Relaxed structures from a DFT study of NMe3 adsorbed on bare Mo(110)

They can include metastable forms and reference structures, such as a clean host or a free molecule. Learned potentials proposed many of the starting structures, and made any amorphous part.

A slab (C3H9Mo64N), relaxed in r2SCAN+rVV10 with the first 32 atoms held:
77
Lattice="10.8912 0 0 -3.6304 10.2683 0 0 0 28" pbc="T T F"
Mo 0.908 1.284 5
Mo 3.63 1.284 5
Mo 6.353 1.284 5
Mo 9.076 1.284 5
Mo 0 3.851 5
Mo 2.723 3.851 5
Mo 5.446 3.851 5
Mo 8.168 3.851 5
Mo -0.908 6.418 5
Mo 1.815 6.418 5
Mo 4.538 6.418 5
Mo 7.261 6.418 5
Mo -1.815 8.985 5
Mo 0.908 8.985 5
Mo 3.63 8.985 5
Mo 6.353 8.985 5
Mo 0 0 7.223
Mo 2.723 0 7.223
Mo 5.446 0 7.223
Mo 8.168 0 7.223
Mo -0.908 2.567 7.223
Mo 1.815 2.567 7.223
Mo 4.538 2.567 7.223
Mo 7.261 2.567 7.223
Mo -1.815 5.134 7.223
Mo 0.908 5.134 7.223
Mo 3.63 5.134 7.223
Mo 6.353 5.134 7.223
Mo -2.723 7.701 7.223
Mo 0 7.701 7.223
Mo 2.723 7.701 7.223
Mo 5.446 7.701 7.223
Mo 6.354 1.284 9.449
Mo 8.169 3.85 9.449
Mo -0.907 6.419 9.448
Mo 0.907 8.984 9.448
Mo 0.909 1.285 9.457
Mo 3.633 1.281 9.454
Mo 9.076 1.283 9.454
Mo -0.002 3.852 9.451
Mo 2.722 3.852 9.451
Mo 5.429 3.863 9.467
Mo 1.832 6.406 9.458
Mo 4.537 6.418 9.451
Mo 7.264 6.416 9.454
Mo -1.816 8.985 9.457
Mo 3.629 8.986 9.451
Mo 6.352 8.983 9.457
Mo 8.163 0.008 11.593
Mo 1.797 2.555 11.569
Mo 4.543 2.55 11.571
Mo 7.271 2.56 11.586
Mo 9.975 2.57 11.593
Mo -1.809 5.134 11.586
Mo 0.906 5.128 11.572
Mo 6.372 5.136 11.571
Mo -2.715 7.705 11.589
Mo 0 7.702 11.583
Mo 2.728 7.706 11.572
Mo 5.451 7.723 11.569
Mo -3.628 10.267 11.593
Mo -0.908 10.261 11.59
Mo 1.817 10.263 11.586
Mo 3.62 5.142 11.722
H 4.546 3.024 14.147
N 3.814 5.009 14.113
H 5.931 5.005 14.145
H 2.774 3.181 14.316
H 5.174 6.615 14.311
H 2.775 6.817 14.449
H 1.76 5.36 14.463
C 3.734 3.615 14.592
C 5.097 5.564 14.589
C 2.725 5.772 14.761
H 3.849 3.582 15.685
H 5.169 5.47 15.682
H 2.826 5.713 15.853

A slab (C3H9Mo64N), relaxed in r2SCAN+rVV10 with the first 32 atoms held:
77
Lattice="10.8912 0 0 -3.6304 10.2683 0 0 0 28" pbc="T T F"
Mo 0.908 1.284 5
Mo 3.63 1.284 5
Mo 6.353 1.284 5
Mo 9.076 1.284 5
Mo 0 3.851 5
Mo 2.723 3.851 5
Mo 5.446 3.851 5
Mo 8.168 3.851 5
Mo -0.908 6.418 5
Mo 1.815 6.418 5
Mo 4.538 6.418 5
Mo 7.261 6.418 5
Mo -1.815 8.985 5
Mo 0.908 8.985 5
Mo 3.63 8.985 5
Mo 6.353 8.985 5
Mo 0 0 7.223
Mo 2.723 0 7.223
Mo 5.446 0 7.223
Mo 8.168 0 7.223
Mo -0.908 2.567 7.223
Mo 1.815 2.567 7.223
Mo 4.538 2.567 7.223
Mo 7.261 2.567 7.223
Mo -1.815 5.134 7.223
Mo 0.908 5.134 7.223
Mo 3.63 5.134 7.223
Mo 6.353 5.134 7.223
Mo -2.723 7.701 7.223
Mo 0 7.701 7.223
Mo 2.723 7.701 7.223
Mo 5.446 7.701 7.223
Mo 6.355 1.283 9.448
Mo 2.722 3.85 9.448
Mo 8.168 3.85 9.45
Mo -0.908 6.419 9.448
Mo 0.908 8.984 9.449
Mo 0.91 1.287 9.458
Mo 3.632 1.282 9.452
Mo 9.076 1.282 9.456
Mo -0.002 3.852 9.452
Mo 5.429 3.864 9.463
Mo 1.834 6.407 9.463
Mo 4.536 6.415 9.452
Mo 7.264 6.415 9.454
Mo -1.816 8.984 9.456
Mo 3.627 8.986 9.454
Mo 6.353 8.984 9.456
Mo 0.001 0.002 11.593
Mo 5.446 0.002 11.585
Mo 8.168 0.009 11.593
Mo 1.807 2.556 11.579
Mo 4.534 2.555 11.563
Mo 7.265 2.56 11.582
Mo 9.977 2.567 11.592
Mo -1.813 5.135 11.585
Mo 0.899 5.127 11.563
Mo 6.364 5.138 11.579
Mo -2.714 7.703 11.592
Mo -0.007 7.702 11.582
Mo 2.724 7.712 11.579
Mo 5.462 7.726 11.56
Mo -0.905 10.262 11.591
Mo 3.628 5.131 11.727
N 3.695 5.199 14.134
H 5.653 5.994 14.212
H 3.623 7.31 14.219
H 5.558 4.216 14.297
H 2.042 6.497 14.345
H 3.411 3.125 14.424
H 1.923 4.089 14.432
C 5.09 5.148 14.62
C 3.091 6.45 14.639
C 2.966 4.068 14.749
H 5.113 5.204 15.717
H 3.166 6.491 15.734
H 3.019 4.139 15.844

A slab (C3H9Mo64N), relaxed in r2SCAN+rVV10 with the first 32 atoms held:
77
Lattice="10.8912 0 0 -3.6304 10.2683 0 0 0 28" pbc="T T F"
Mo 0.908 1.284 5
Mo 3.63 1.284 5
Mo 6.353 1.284 5
Mo 9.076 1.284 5
Mo 0 3.851 5
Mo 2.723 3.851 5
Mo 5.446 3.851 5
Mo 8.168 3.851 5
Mo -0.908 6.418 5
Mo 1.815 6.418 5
Mo 4.538 6.418 5
Mo 7.261 6.418 5
Mo -1.815 8.985 5
Mo 0.908 8.985 5
Mo 3.63 8.985 5
Mo 6.353 8.985 5
Mo 0 0 7.223
Mo 2.723 0 7.223
Mo 5.446 0 7.223
Mo 8.168 0 7.223
Mo -0.908 2.567 7.223
Mo 1.815 2.567 7.223
Mo 4.538 2.567 7.223
Mo 7.261 2.567 7.223
Mo -1.815 5.134 7.223
Mo 0.908 5.134 7.223
Mo 3.63 5.134 7.223
Mo 6.353 5.134 7.223
Mo -2.723 7.701 7.223
Mo 0 7.701 7.223
Mo 2.723 7.701 7.223
Mo 5.446 7.701 7.223
Mo 2.722 3.851 9.449
Mo 6.352 8.985 9.449
Mo 0.909 1.282 9.45
Mo 3.63 1.283 9.455
Mo 6.353 1.281 9.457
Mo 9.075 1.283 9.454
Mo 5.444 3.848 9.459
Mo 0 3.851 9.454
Mo 8.168 3.851 9.462
Mo -0.906 6.418 9.457
Mo 1.815 6.417 9.451
Mo 4.54 6.416 9.451
Mo 7.262 6.42 9.459
Mo -1.815 8.985 9.456
Mo 0.906 8.986 9.456
Mo 3.631 8.984 9.452
Mo 2.703 0.012 11.598
Mo 8.181 -0.001 11.584
Mo 10.88 0 11.584
Mo -0.908 2.567 11.591
Mo 1.811 2.576 11.585
Mo 4.536 2.582 11.579
Mo 7.265 2.572 11.591
Mo 0.912 5.122 11.584
Mo 3.631 5.134 11.593
Mo 6.354 5.133 11.595
Mo 9.073 5.128 11.592
Mo 0.008 7.696 11.601
Mo 2.741 7.688 11.571
Mo 5.446 7.7 11.593
Mo 8.153 7.697 11.578
Mo 1.823 10.262 11.601
H 0.249 7.884 13.873
H 1.671 10.05 13.874
H -0.881 10.174 13.916
C 0.281 7.975 14.999
C 1.609 9.969 15
C -0.773 10.116 15.037
H 1.151 7.405 15.326
H 2.469 9.379 15.314
H 5.31 0.716 15.389
H 2.938 0.873 15.397
H -0.634 7.522 15.378
N 0.381 9.348 15.396
H -1.686 9.652 15.409

A slab (C3H9Mo64N), relaxed in rev-vdW-DF2 with the first 32 atoms held:
77
Lattice="10.9054 0 0 -3.6351 10.2817 0 0 0 28.0364" pbc="T T F"
Mo 0.909 1.286 5.007
Mo 3.635 1.286 5.007
Mo 6.361 1.286 5.007
Mo 9.088 1.286 5.007
Mo 0 3.856 5.007
Mo 2.727 3.856 5.007
Mo 5.453 3.856 5.007
Mo 8.179 3.856 5.007
Mo -0.909 6.426 5.007
Mo 1.817 6.426 5.007
Mo 4.544 6.426 5.007
Mo 7.27 6.426 5.007
Mo -1.817 8.997 5.007
Mo 0.909 8.997 5.007
Mo 3.635 8.997 5.007
Mo 6.361 8.997 5.007
Mo 0 0 7.232
Mo 2.727 0 7.232
Mo 5.453 0 7.232
Mo 8.179 0 7.232
Mo -0.909 2.57 7.232
Mo 1.817 2.57 7.232
Mo 4.544 2.57 7.232
Mo 7.27 2.57 7.232
Mo -1.817 5.141 7.232
Mo 0.909 5.141 7.232
Mo 3.635 5.141 7.232
Mo 6.361 5.141 7.232
Mo -2.727 7.711 7.232
Mo 0 7.711 7.232
Mo 2.727 7.711 7.232
Mo 5.453 7.711 7.232
Mo 0.911 1.288 9.467
Mo 3.636 1.282 9.463
Mo 6.363 1.285 9.46
Mo 9.088 1.284 9.465
Mo -0.003 3.856 9.462
Mo 2.726 3.857 9.461
Mo 5.435 3.869 9.476
Mo 8.179 3.855 9.46
Mo -0.909 6.427 9.459
Mo 1.836 6.413 9.47
Mo 4.542 6.423 9.463
Mo 7.274 6.425 9.465
Mo -1.819 8.996 9.466
Mo 0.908 8.996 9.459
Mo 3.633 8.998 9.463
Mo 6.36 8.995 9.466
Mo 8.175 0.007 11.606
Mo 1.804 2.559 11.589
Mo 4.543 2.555 11.576
Mo 7.277 2.562 11.599
Mo 9.988 2.572 11.605
Mo -1.813 5.141 11.599
Mo 0.907 5.132 11.582
Mo 6.375 5.141 11.584
Mo -2.721 7.713 11.603
Mo -0.003 7.711 11.594
Mo 2.733 7.716 11.585
Mo 5.461 7.733 11.582
Mo -3.633 10.28 11.605
Mo -0.908 10.275 11.602
Mo 1.819 10.279 11.6
Mo 3.626 5.144 11.747
H 5.855 4.709 14.197
N 3.764 5.09 14.159
H 4.125 3 14.308
H 5.395 6.443 14.313
H 2.401 3.481 14.393
H 3.07 7.085 14.381
H 1.797 5.831 14.463
C 5.131 5.424 14.627
C 3.421 3.753 14.699
C 2.828 6.077 14.752
H 5.185 5.355 15.731
H 3.486 3.762 15.805
H 2.917 6.067 15.856

A slab (C3H9Mo64N), relaxed in vdW-DF2 with the first 32 atoms held:
77
Lattice="11.1831 0 0 -3.7277 10.5435 0 0 0 28.7504" pbc="T T F"
Mo 0.932 1.318 5.134
Mo 3.727 1.318 5.134
Mo 6.523 1.318 5.134
Mo 9.319 1.318 5.134
Mo 0 3.954 5.134
Mo 2.796 3.954 5.134
Mo 5.592 3.954 5.134
Mo 8.387 3.954 5.134
Mo -0.932 6.59 5.134
Mo 1.864 6.59 5.134
Mo 4.66 6.59 5.134
Mo 7.456 6.59 5.134
Mo -1.864 9.226 5.134
Mo 0.932 9.226 5.134
Mo 3.727 9.226 5.134
Mo 6.523 9.226 5.134
Mo 0 0 7.417
Mo 2.796 0 7.417
Mo 5.592 0 7.417
Mo 8.387 0 7.417
Mo -0.932 2.636 7.417
Mo 1.864 2.636 7.417
Mo 4.66 2.636 7.417
Mo 7.456 2.636 7.417
Mo -1.864 5.272 7.417
Mo 0.932 5.272 7.417
Mo 3.727 5.272 7.417
Mo 6.523 5.272 7.417
Mo -2.796 7.907 7.417
Mo 0 7.907 7.417
Mo 2.796 7.907 7.417
Mo 5.592 7.907 7.417
Mo 0.934 1.321 9.71
Mo 3.729 1.314 9.707
Mo 6.525 1.318 9.704
Mo 9.32 1.317 9.71
Mo -0.003 3.954 9.707
Mo 2.798 3.958 9.71
Mo 5.571 3.969 9.722
Mo 8.388 3.952 9.704
Mo -0.932 6.591 9.704
Mo 1.885 6.575 9.718
Mo 4.657 6.586 9.71
Mo 7.46 6.589 9.707
Mo -1.865 9.226 9.71
Mo 0.93 9.225 9.703
Mo 3.726 9.228 9.708
Mo 6.521 9.223 9.71
Mo 5.592 -0.001 11.897
Mo 8.384 0.007 11.901
Mo 1.851 2.622 11.886
Mo 4.658 2.623 11.872
Mo 7.462 2.631 11.897
Mo 10.243 2.637 11.901
Mo -1.862 5.272 11.898
Mo 0.927 5.261 11.875
Mo 6.536 5.277 11.872
Mo -2.79 7.909 11.899
Mo -0.004 7.91 11.891
Mo 2.805 7.916 11.876
Mo 5.601 7.926 11.885
Mo -3.726 10.542 11.902
Mo -0.931 10.538 11.898
Mo 3.721 5.275 12.071
N 3.772 5.247 14.664
H 4.332 3.197 14.826
H 5.893 5.098 14.805
H 2.581 3.494 14.865
H 1.722 5.786 14.889
H 5.261 6.758 14.857
H 2.848 7.156 14.872
C 3.551 3.862 15.197
C 5.092 5.734 15.186
C 2.699 6.135 15.224
H 3.58 3.869 16.296
H 5.102 5.7 16.284
H 2.731 6.123 16.322
